Relaxed surfaces of Zr3Ru (Cmcm)

Miller indices refer to the conventional cell with roughly a = 3.3 Å, b = 11.1 Å, c = 8.9 Å. A slab's termination, or an adsorbate's site, needn't be the most stable one. Unless it was free, the lattice is the bulk crystal's, which may come from another functional.

A (130) slab (10 Ru and 30 Zr atoms), relaxed in r2SCAN:
40
Lattice="7.4151 0 0 0 9.2177 0 0 0 26.3311" pbc="T T F"
Ru 6.298 2.304 7.633
Zr 1.352 2.304 7.876
Zr 4.251 0.529 8.097
Zr 4.251 4.079 8.097
Zr 7.205 5.111 8.492
Zr 7.205 8.716 8.492
Zr 2.643 6.913 9.002
Ru 5.48 6.913 8.955
Ru 3.877 2.304 9.944
Zr 6.557 2.304 10.116
Zr 1.968 0.474 10.438
Zr 1.968 4.135 10.438
Zr 4.974 5.161 10.911
Zr 4.974 8.665 10.911
Zr 0.373 6.913 11.186
Ru 3.071 6.913 11.574
Ru 1.652 2.304 12.394
Zr 4.339 2.304 12.61
Zr 7.186 0.47 12.901
Zr 7.186 4.139 12.901
Zr 2.733 5.079 13.43
Zr 2.733 8.748 13.43
Zr 5.58 6.913 13.721
Ru 0.851 6.913 13.937
Ru 6.847 2.304 14.758
Zr 2.131 2.304 15.145
Zr 4.944 0.552 15.42
Zr 4.944 4.056 15.42
Zr 0.535 5.082 15.893
Zr 0.535 8.744 15.893
Zr 3.362 6.913 16.215
Ru 6.042 6.913 16.387
Zr 7.275 2.304 17.329
Ru 4.439 2.304 17.376
Zr 2.713 0.502 17.839
Zr 2.713 4.107 17.839
Zr 5.667 5.138 18.234
Zr 5.667 8.688 18.234
Zr 1.152 6.913 18.455
Ru 3.621 6.913 18.698

A (021) slab (6 Ru and 18 Zr atoms), relaxed in r2SCAN with the first 8 atoms held:
24
Lattice="3.2929 0 0 1.6465 10.7495 0 0 0 28.3532" pbc="T T F"
Zr 1.646 0.187 12.242
Zr 3.293 6.135 13.199
Ru 3.293 1.293 14.086
Zr 1.646 3.395 14.073
Zr 1.646 8.876 14.249
Zr 1.646 0.292 15.935
Zr 1.646 5.772 16.111
Ru 3.293 7.875 16.098
Zr 1.646 8.007 7.965
Zr 1.646 3.346 8.668
Zr 3.293 0.643 9.206
Ru 3.293 9.263 9.451
Zr 3.293 5.954 9.645
Zr 1.646 8.127 11.247
Zr 3.293 2.818 11.337
Ru 1.646 4.921 11.47
Zr 3.293 3.115 16.901
Zr 1.646 8.82 18.049
Zr 3.293 6.066 18.83
Zr 1.646 0.835 18.858
Ru 1.646 3.879 18.908
Ru 3.293 0.119 20.735
Zr 3.293 2.936 20.666
Zr 3.293 8.888 20.714
